Relaxed structures from a DFT study of the aqueous cleavage of the Y-O bond of Y(OH)2(H2O)-OY(OH)2(H2O) (a cluster model of Y2O3) by OH⁻; 3 further explicit waters, hydrolysis

They can include metastable forms and fragments. Learned potentials proposed many of the starting structures.

The reactants' complex (15 H, 11 O and 2 Y atoms, charge -1, singlet), relaxed in B3LYP-D4 in a continuum of water:
28
pbc="F F F"
O 2.554 1.048 0.389
Y 0.822 2.323 -0.173
O 0.74 1.464 -2.225
O 0.388 2.088 2.19
O -1.299 1.521 -0.069
Y -1.356 -0.733 0.511
O -3.533 -0.759 0.363
O -1.042 -0.014 2.614
O -0.611 -0.761 -1.808
O -1.227 -2.986 0.414
O 1.077 -1.101 0.776
O 0.806 -3.126 -1.198
O 1.206 4.442 -0.347
H 3.238 0.884 -0.275
H 1.544 1.367 -2.754
H -0.183 1.259 2.414
H 1.169 2.037 2.759
H -4.108 -1.535 0.361
H -1.83 0.228 3.121
H -0.052 0.057 -2.022
H -0.027 -1.538 -1.915
H 1.703 -0.321 0.626
H 1.32 -1.778 0.116
H -1.772 1.679 -0.899
H -2.013 -3.497 0.178
H 1.097 -4.018 -1.438
H 1.395 4.998 -1.113
H -0.007 -3.23 -0.596

The products' complex (15 H, 11 O and 2 Y atoms, charge -1, singlet), relaxed in B3LYP-D4 in a continuum of water:
28
pbc="F F F"
O 2.671 0.275 -0.199
Y 0.85 1.8 -0.615
O 0.386 0.246 -2.179
O 0.792 1.781 1.624
O -1.204 2.627 -0.651
Y -0.427 -1.972 0.753
O -0.83 -3.826 1.762
O -0.887 -0.101 2.087
O 0.427 -2.15 -1.43
O -2.297 -1.453 -0.321
O 1.745 -1.629 1.214
O -2.943 0.973 0.593
O 2.143 3.334 -1.423
H 3.085 -0.122 -0.979
H -0.392 0.393 -2.734
H 1.622 1.66 2.106
H -0.173 0.633 1.966
H -1.681 -4.285 1.75
H -1.709 0.327 1.739
H 1.34 -2.467 -1.499
H 0.428 -1.161 -1.799
H 2.019 -1.533 2.137
H 2.341 -0.516 0.385
H -1.608 2.912 -1.482
H -2.449 -1.612 -1.262
H -2.784 0.089 0.152
H 1.867 4.174 -1.812
H -2.33 1.604 0.117
